Relaxed surfaces of FeNb8 (R-3)

Miller indices refer to the conventional cell with roughly a = 8.0 Å, c = 8.4 Å. A slab's termination, or an adsorbate's site, needn't be the most stable one. Unless it was free, the lattice is the bulk crystal's, which may come from another functional.

A (10-10) slab (10 Fe and 80 Nb atoms), relaxed in r2SCAN+rVV10:
90
Lattice="7.962 0 0 0 16.8536 0 0 0 24.0278" pbc="T T F"
Nb 5.318 0.975 7.419
Nb 2.697 4.614 7.438
Nb 5.318 9.401 7.419
Nb 2.697 13.041 7.438
Nb 2.708 1.892 7.459
Nb 0.037 2.843 7.464
Nb 5.288 3.722 7.47
Nb 5.272 6.575 7.466
Nb 2.65 7.475 7.464
Nb 7.948 8.418 7.488
Nb 2.708 10.319 7.459
Nb 0.037 11.27 7.464
Nb 5.288 12.148 7.47
Nb 5.272 15.002 7.466
Nb 2.65 15.902 7.464
Nb 7.948 16.845 7.488
Fe 7.958 5.594 7.676
Fe 7.958 14.021 7.676
Nb 3.968 0.059 9.699
Nb 1.301 0.927 9.722
Nb 6.612 1.892 9.688
Fe 3.995 2.812 9.7
Nb 1.379 3.699 9.704
Nb 6.639 4.685 9.691
Nb 3.993 5.572 9.694
Nb 1.35 6.55 9.679
Nb 6.629 7.52 9.717
Nb 3.968 8.485 9.699
Nb 1.301 9.354 9.722
Nb 6.612 10.319 9.688
Fe 3.995 11.239 9.7
Nb 1.379 12.126 9.704
Nb 6.639 13.112 9.691
Nb 3.993 13.999 9.694
Nb 1.35 14.977 9.679
Nb 6.629 15.947 9.717
Fe 0 0 12.014
Nb 5.338 0.925 12.015
Nb 2.674 1.875 12.005
Nb 7.961 2.762 12.025
Nb 5.305 3.742 11.995
Nb 2.657 4.685 12.033
Nb 0.001 5.665 12.002
Nb 5.288 6.552 12.023
Nb 2.624 7.502 12.013
Fe 0 8.427 12.014
Nb 5.338 9.351 12.015
Nb 2.674 10.301 12.005
Nb 7.961 11.189 12.025
Nb 5.305 12.169 11.995
Nb 2.657 13.112 12.033
Nb 0.001 14.091 12.002
Nb 5.288 14.979 12.023
Nb 2.624 15.929 12.013
Nb 1.333 0.906 14.31
Nb 6.612 1.876 14.349
Nb 3.969 2.855 14.334
Nb 1.323 3.742 14.337
Nb 6.583 4.727 14.323
Fe 3.967 5.614 14.327
Nb 1.35 6.535 14.34
Nb 6.661 7.499 14.306
Nb 3.994 8.368 14.329
Nb 1.333 9.333 14.31
Nb 6.612 10.303 14.349
Nb 3.969 11.282 14.334
Nb 1.323 12.168 14.337
Nb 6.583 13.154 14.323
Fe 3.967 14.041 14.327
Nb 1.35 14.962 14.34
Nb 6.661 15.926 14.306
Nb 3.994 16.795 14.329
Fe 0.004 2.833 16.352
Fe 0.004 11.259 16.352
Nb 0.014 0.009 16.54
Nb 0.014 8.436 16.54
Nb 5.312 0.952 16.564
Nb 2.69 1.851 16.562
Nb 5.265 3.813 16.589
Nb 2.674 4.705 16.558
Nb 7.925 5.584 16.564
Nb 5.254 6.535 16.569
Nb 2.644 7.452 16.609
Nb 5.312 9.378 16.564
Nb 2.69 10.278 16.562
Nb 5.265 12.239 16.589
Nb 2.674 13.132 16.558
Nb 7.925 14.01 16.564
Nb 5.254 14.961 16.569
Nb 2.644 15.879 16.609

A (2-1-13) slab (10 Fe and 80 Nb atoms), relaxed in r2SCAN+rVV10:
90
Lattice="10.7743 0 0 4.8905 12.4725 0 0 0 24.0291" pbc="T T F"
Nb 1.494 0.739 7.442
Nb 6.881 0.739 7.442
Nb 4.942 4.827 7.443
Nb 10.329 4.827 7.443
Nb 4.481 2.115 7.452
Nb 9.868 2.115 7.452
Nb 1.954 3.444 7.452
Nb 7.341 3.444 7.452
Nb 2.465 6.197 7.475
Nb 7.853 6.197 7.475
Nb 8.313 9.021 7.508
Nb 13.7 9.021 7.508
Nb 5.859 10.411 7.483
Nb 11.246 10.411 7.483
Nb 8.85 11.821 7.461
Nb 14.237 11.821 7.461
Fe 5.414 7.608 7.674
Fe 10.801 7.608 7.674
Nb 5.399 0.065 9.71
Nb 10.786 0.065 9.71
Nb 2.915 1.423 9.694
Nb 8.303 1.423 9.694
Fe 5.889 2.782 9.704
Fe 11.277 2.782 9.704
Nb 3.483 4.122 9.691
Nb 8.87 4.122 9.691
Nb 6.401 5.475 9.693
Nb 11.788 5.475 9.693
Nb 3.946 6.91 9.672
Nb 9.333 6.91 9.672
Nb 6.871 8.326 9.689
Nb 12.258 8.326 9.689
Nb 4.416 9.744 9.734
Nb 9.803 9.744 9.734
Nb 7.33 11.119 9.741
Nb 12.717 11.119 9.741
Nb 1.466 0.671 12.043
Nb 6.854 0.671 12.043
Nb 4.425 2.108 11.991
Nb 9.812 2.108 11.991
Nb 1.952 3.46 12.004
Nb 7.339 3.46 12.004
Nb 4.926 4.867 12.025
Nb 10.313 4.867 12.025
Nb 2.452 6.219 12.038
Nb 7.84 6.219 12.038
Nb 5.411 7.656 11.987
Nb 10.798 7.656 11.987
Nb 8.303 9.018 12.005
Nb 13.691 9.018 12.005
Fe 5.884 10.4 12.015
Fe 11.271 10.4 12.015
Nb 8.851 11.781 12.024
Nb 14.238 11.781 12.024
Nb 0.006 0.001 14.34
Nb 5.393 0.001 14.34
Nb 5.863 2.852 14.336
Nb 11.25 2.852 14.336
Nb 3.394 4.205 14.338
Nb 8.781 4.205 14.338
Fe 6.375 5.545 14.325
Fe 11.762 5.545 14.325
Nb 3.962 6.904 14.335
Nb 9.349 6.904 14.335
Nb 6.865 8.262 14.319
Nb 12.252 8.262 14.319
Nb 4.438 9.68 14.288
Nb 9.825 9.68 14.288
Nb 7.352 11.055 14.295
Nb 12.739 11.055 14.295
Nb 2.931 1.417 14.357
Nb 8.318 1.417 14.357
Fe 1.463 0.719 16.355
Fe 6.851 0.719 16.355
Nb 5.908 10.388 16.546
Nb 11.296 10.388 16.546
Nb 8.842 11.779 16.521
Nb 14.229 11.779 16.521
Nb 4.412 2.13 16.554
Nb 9.799 2.13 16.554
Nb 1.935 3.5 16.586
Nb 7.322 3.5 16.586
Nb 4.923 4.882 16.577
Nb 10.31 4.882 16.577
Nb 7.783 6.212 16.577
Nb 13.171 6.212 16.577
Nb 5.383 7.588 16.587
Nb 10.771 7.588 16.587
Nb 8.305 8.978 16.568
Nb 13.692 8.978 16.568

A (11-20) slab (6 Fe and 48 Nb atoms), relaxed in r2SCAN+rVV10 with the first 18 atoms held:
54
Lattice="7.2589 0 0 -1.4743 10.6729 0 0 0 25.4148" pbc="T T F"
Nb 5.093 1.17 11.371
Nb -0.022 2.986 11.381
Nb 2.172 4.74 11.418
Nb 4.356 6.507 11.371
Nb -0.76 8.323 11.381
Nb 1.435 10.077 11.418
Nb 0.72 0.596 12.689
Nb 2.915 2.35 12.726
Nb 5.058 4.166 12.736
Nb -0.017 5.933 12.689
Nb 2.177 7.686 12.726
Nb 4.321 9.503 12.736
Fe 3.629 0 14.044
Nb 5.771 1.752 14.044
Nb 0.751 3.584 14.044
Fe 2.892 5.336 14.044
Nb 5.034 7.089 14.044
Nb 0.014 8.921 14.044
Nb 1.706 1.462 7.381
Nb 0.969 6.799 7.381
Nb 3.667 2.984 7.507
Nb 2.93 8.32 7.507
Nb 6.041 4.861 7.745
Nb 5.304 10.197 7.745
Nb 4.359 0.551 8.696
Nb 6.541 2.327 8.671
Nb 1.39 4.194 8.698
Nb 3.622 5.888 8.696
Nb 5.804 7.663 8.671
Nb 0.653 9.531 8.698
Nb 2.136 1.759 10.039
Nb 4.359 3.558 10.032
Nb 1.399 7.095 10.039
Nb 3.622 8.894 10.032
Fe 6.518 5.322 10.108
Fe 5.781 10.659 10.108
Nb 1.467 1.177 15.362
Nb 3.599 2.963 15.381
Nb 5.766 4.707 15.392
Nb 0.73 6.514 15.362
Nb 2.862 8.299 15.381
Nb 5.029 10.044 15.392
Nb 4.371 0.59 16.718
Nb 3.634 5.926 16.718
Nb 6.524 2.365 16.751
Nb 1.444 4.15 16.769
Nb 5.787 7.701 16.751
Nb 0.707 9.487 16.769
Fe 6.42 5.264 17.686
Fe 5.683 10.6 17.686
Nb 2.12 1.701 17.877
Nb 4.248 3.466 17.909
Nb 1.383 7.038 17.877
Nb 3.511 8.803 17.909

A (10-11) slab (4 Fe and 32 Nb atoms), relaxed in r2SCAN+rVV10 with the first 16 atoms held:
36
Lattice="7.2589 0 0 0 7.962 0 0 0 24.8566" pbc="T T F"
Nb 2.87 2.663 10.376
Nb 6.499 6.644 10.376
Nb 3.643 0 10.974
Nb 0.014 3.981 10.974
Nb 0.691 1.308 11.556
Nb 4.321 5.289 11.556
Nb 5.064 2.626 12.13
Nb 1.435 6.607 12.13
Fe 5.785 0 12.726
Fe 2.155 3.981 12.726
Nb 2.875 1.355 13.323
Nb 6.505 5.336 13.323
Nb 7.249 2.673 13.897
Nb 3.619 6.654 13.897
Nb 0.667 0 14.479
Nb 4.297 3.981 14.479
Fe 2.815 3.913 7.76
Fe 6.444 7.894 7.76
Nb 3.681 1.349 8.083
Nb 0.052 5.33 8.083
Nb 0.723 2.622 8.532
Nb 4.352 6.603 8.532
Nb 1.454 0.002 9.119
Nb 5.083 3.983 9.119
Nb 5.793 1.33 9.764
Nb 2.164 5.311 9.764
Nb 5.058 1.316 15.074
Nb 1.428 5.297 15.074
Nb 2.153 2.626 15.727
Nb 5.783 6.607 15.727
Nb 6.49 3.957 16.323
Nb 2.86 7.938 16.323
Nb 7.224 1.243 16.829
Nb 3.595 5.224 16.829
Nb 4.353 2.652 17.264
Nb 0.723 6.633 17.264

A (0001) slab (4 Fe and 32 Nb atoms), relaxed in r2SCAN+rVV10:
36
Lattice="7.962 0 0 3.981 6.8953 0 0 0 25.0768" pbc="T T F"
Nb 5.688 0.015 7.691
Nb 1.15 1.962 7.691
Nb 5.106 4.918 7.691
Nb 3.981 2.298 8.316
Nb 7.962 4.597 8.284
Fe 0 0 8.663
Nb 6.607 2.366 9.167
Nb 10.572 4.539 9.167
Nb 6.707 6.886 9.167
Nb 5.328 0.041 10.234
Nb 1.353 2.26 10.234
Nb 5.262 4.594 10.234
Nb 0 0 11.144
Fe 3.981 2.298 11.062
Nb 7.962 4.597 11.14
Nb 6.625 2.32 12.055
Nb 10.603 4.578 12.055
Nb 6.658 6.893 12.055
Nb 5.285 0.002 13.021
Nb 1.34 2.317 13.021
Nb 5.317 4.576 13.021
Nb 0 0 13.933
Nb 3.981 2.298 13.936
Fe 7.962 4.597 14.015
Nb 6.681 2.302 14.842
Nb 10.59 4.635 14.842
Nb 6.615 6.854 14.842
Nb 5.236 0.009 15.909
Nb 1.371 2.357 15.909
Nb 5.336 4.53 15.909
Fe 0 0 16.414
Nb 3.981 2.298 16.792
Nb 7.962 4.597 16.759
Nb 6.837 1.977 17.385
Nb 10.793 4.933 17.385
Nb 6.256 6.881 17.385

A (01-12) slab (6 Fe and 48 Nb atoms), relaxed in r2SCAN+rVV10 with the first 18 atoms held:
54
Lattice="7.962 0 0 0 10.7743 0 0 0 25.1899" pbc="T T F"
Nb 5.289 1.028 10.985
Nb 5.289 6.415 10.985
Nb 6.654 3.442 11.36
Nb 6.654 8.829 11.36
Nb 0 0.544 11.736
Nb 0 5.931 11.736
Nb 1.355 2.975 12.175
Nb 1.355 8.363 12.175
Nb 2.663 0.058 12.584
Nb 2.663 5.445 12.584
Fe 3.981 2.483 12.97
Fe 3.981 7.87 12.97
Nb 5.299 4.909 13.357
Nb 5.299 10.296 13.357
Nb 6.607 1.991 13.765
Nb 6.607 7.378 13.765
Nb 0 4.423 14.205
Nb 0 9.81 14.205
Nb 1.117 0.684 7.699
Nb 1.117 6.071 7.699
Nb 2.576 2.936 7.901
Nb 2.576 8.323 7.901
Nb 3.941 0.067 8.205
Nb 3.941 5.454 8.205
Nb 5.37 2.385 8.568
Nb 5.37 7.772 8.568
Nb 6.594 4.853 8.943
Nb 6.594 10.241 8.943
Fe 7.947 1.964 9.477
Fe 7.947 7.351 9.477
Nb 1.301 4.44 9.744
Nb 1.301 9.828 9.744
Nb 2.667 1.524 10.164
Nb 2.667 6.911 10.164
Nb 4.022 3.934 10.559
Nb 4.022 9.321 10.559
Nb 1.326 1.476 14.575
Nb 1.326 6.863 14.575
Nb 2.725 3.903 14.927
Nb 2.725 9.29 14.927
Nb 4.014 1.004 15.339
Nb 4.014 6.391 15.339
Nb 5.394 3.473 15.897
Nb 5.394 8.86 15.897
Nb 6.682 0.578 16.205
Nb 6.682 5.965 16.205
Fe 0.136 2.97 16.354
Fe 0.136 8.357 16.354
Nb 1.357 0.002 16.903
Nb 1.357 5.389 16.903
Nb 2.608 2.496 17.227
Nb 2.608 7.883 17.227
Nb 3.885 4.941 17.56
Nb 3.885 10.329 17.56

A (3-2-12) slab (10 Fe and 80 Nb atoms), relaxed in r2SCAN+rVV10:
90
Lattice="7.2589 0 0 1.4743 19.1699 0 0 0 25.579" pbc="T T F"
Nb 0.602 4.247 7.654
Nb 1.339 13.832 7.654
Nb 5.685 2.469 7.788
Nb 6.422 12.054 7.788
Nb 3.377 0.475 8.12
Nb 4.114 10.06 8.12
Nb 2.121 8.273 8.242
Nb 2.858 17.858 8.242
Nb 5.048 4.856 8.556
Nb 5.785 14.441 8.556
Fe 7.218 6.559 8.666
Fe 7.955 16.144 8.666
Nb 2.819 3.058 8.827
Nb 3.557 12.643 8.827
Nb 0.678 1.352 9.064
Nb 1.415 10.937 9.064
Nb 6.559 9.123 9.254
Nb 7.296 18.708 9.254
Nb 4.42 7.409 9.534
Nb 5.157 16.994 9.534
Nb 2.162 5.629 9.732
Nb 2.899 15.214 9.732
Nb 7.197 3.864 10.181
Nb 7.934 13.449 10.181
Nb 5.01 2.074 10.301
Nb 5.747 11.659 10.301
Fe 2.845 0.334 10.538
Fe 3.582 9.918 10.538
Nb 1.489 8.193 10.806
Nb 2.226 17.778 10.806
Nb 6.52 6.404 11.085
Nb 7.257 15.989 11.085
Nb 4.331 4.635 11.322
Nb 5.069 14.22 11.322
Nb 2.147 2.85 11.534
Nb 2.884 12.435 11.534
Nb 7.224 1.115 11.815
Nb 7.961 10.7 11.815
Nb 5.741 8.912 12.016
Nb 6.479 18.496 12.016
Nb 3.61 7.154 12.303
Nb 4.348 16.739 12.303
Nb 1.442 5.388 12.58
Nb 2.179 14.973 12.58
Fe 6.522 3.643 12.79
Fe 7.259 13.228 12.79
Nb 4.343 1.898 12.999
Nb 5.08 11.483 12.999
Nb 2.174 0.131 13.276
Nb 2.911 9.716 13.276
Nb 0.78 7.959 13.563
Nb 1.517 17.544 13.563
Nb 5.82 6.17 13.764
Nb 6.557 15.755 13.764
Nb 3.638 4.436 14.045
Nb 4.375 14.021 14.045
Nb 1.453 2.651 14.257
Nb 2.19 12.236 14.257
Nb 6.523 0.882 14.494
Nb 7.261 10.467 14.494
Nb 5.032 8.677 14.773
Nb 5.77 18.262 14.773
Fe 2.939 6.952 15.041
Fe 3.677 16.537 15.041
Nb 0.775 5.212 15.278
Nb 1.512 14.797 15.278
Nb 5.847 3.422 15.398
Nb 6.584 13.007 15.398
Nb 3.623 1.656 15.847
Nb 4.36 11.241 15.847
Nb 2.101 9.461 16.045
Nb 2.839 19.046 16.045
Nb 7.221 7.748 16.325
Nb 7.959 17.333 16.325
Nb 5.106 5.934 16.515
Nb 5.844 15.518 16.515
Nb 2.965 4.228 16.752
Nb 3.702 13.813 16.752
Fe 5.826 0.727 16.913
Fe 6.563 10.312 16.913
Nb 0.737 2.43 17.023
Nb 1.474 12.015 17.023
Nb 4.401 8.597 17.337
Nb 5.138 18.182 17.337
Nb 2.408 6.811 17.459
Nb 3.145 16.396 17.459
Nb 7.359 4.816 17.791
Nb 8.096 14.401 17.791
Nb 5.183 3.039 17.925
Nb 5.92 12.624 17.925

A (3-1-21) slab (10 Fe and 80 Nb atoms), relaxed in r2SCAN+rVV10:
90
Lattice="10.7743 0 0 -3.8972 11.4972 0 0 0 26.9789" pbc="T T F"
Nb -1.295 6.847 7.672
Nb 4.093 6.847 7.672
Nb 4.045 2.247 7.979
Nb 9.432 2.247 7.979
Nb 0.127 9.236 8.123
Nb 5.514 9.236 8.123
Nb 0.198 4.595 8.314
Nb 5.585 4.595 8.314
Fe -0.001 0.031 8.826
Fe 5.387 0.031 8.826
Nb 1.532 6.96 8.783
Nb 6.92 6.96 8.783
Nb 1.467 2.299 9.026
Nb 6.855 2.299 9.026
Nb -2.42 9.266 9.294
Nb 2.967 9.266 9.294
Nb 2.985 4.685 9.487
Nb 8.373 4.685 9.487
Nb 2.973 0.093 9.813
Nb 8.36 0.093 9.813
Nb -0.883 6.978 10.205
Nb 4.504 6.978 10.205
Nb 4.448 2.482 10.477
Nb 9.835 2.482 10.477
Nb 0.528 9.331 10.784
Nb 5.916 9.331 10.784
Fe 0.522 4.755 10.945
Fe 5.909 4.755 10.945
Nb 0.521 0.175 11.261
Nb 5.908 0.175 11.261
Nb 2.004 7.028 11.537
Nb 7.391 7.028 11.537
Nb 1.965 2.563 11.8
Nb 7.352 2.563 11.8
Nb -1.955 9.431 12.125
Nb 3.432 9.431 12.125
Nb 3.468 4.84 12.376
Nb 8.855 4.84 12.376
Nb 3.467 0.236 12.684
Nb 8.855 0.236 12.684
Nb -0.46 7.187 12.942
Nb 4.927 7.187 12.942
Nb -0.478 2.604 13.226
Nb 4.91 2.604 13.226
Fe 0.993 9.503 13.489
Fe 6.38 9.503 13.489
Nb 0.974 4.905 13.753
Nb 6.361 4.905 13.753
Nb 0.957 0.321 14.037
Nb 6.344 0.321 14.037
Nb 2.416 7.272 14.295
Nb 7.804 7.272 14.295
Nb 2.416 2.668 14.603
Nb 7.803 2.668 14.603
Nb -1.445 9.575 14.854
Nb 3.942 9.575 14.854
Nb -1.468 4.945 15.178
Nb 3.919 4.945 15.178
Nb 3.88 0.48 15.442
Nb 9.267 0.48 15.442
Nb -0.024 7.333 15.718
Nb 5.363 7.333 15.718
Fe -0.025 2.753 16.033
Fe 5.362 2.753 16.033
Nb 1.458 9.675 16.195
Nb 6.845 9.675 16.195
Nb 1.436 5.026 16.502
Nb 6.823 5.026 16.502
Nb 1.38 0.53 16.774
Nb 6.767 0.53 16.774
Nb -2.476 7.415 17.166
Nb 2.911 7.415 17.166
Nb 2.898 2.824 17.492
Nb 8.285 2.824 17.492
Nb -0.98 9.739 17.684
Nb 4.407 9.739 17.684
Nb -0.971 5.209 17.953
Nb 4.416 5.209 17.953
Nb 4.351 0.549 18.195
Nb 9.739 0.549 18.195
Fe 0.497 7.477 18.153
Fe 5.884 7.477 18.153
Nb 0.298 2.913 18.665
Nb 5.686 2.913 18.665
Nb 1.86 9.769 18.856
Nb 7.247 9.769 18.856
Nb 1.839 5.261 19
Nb 7.226 5.261 19
Nb 1.791 0.661 19.307
Nb 7.178 0.661 19.307
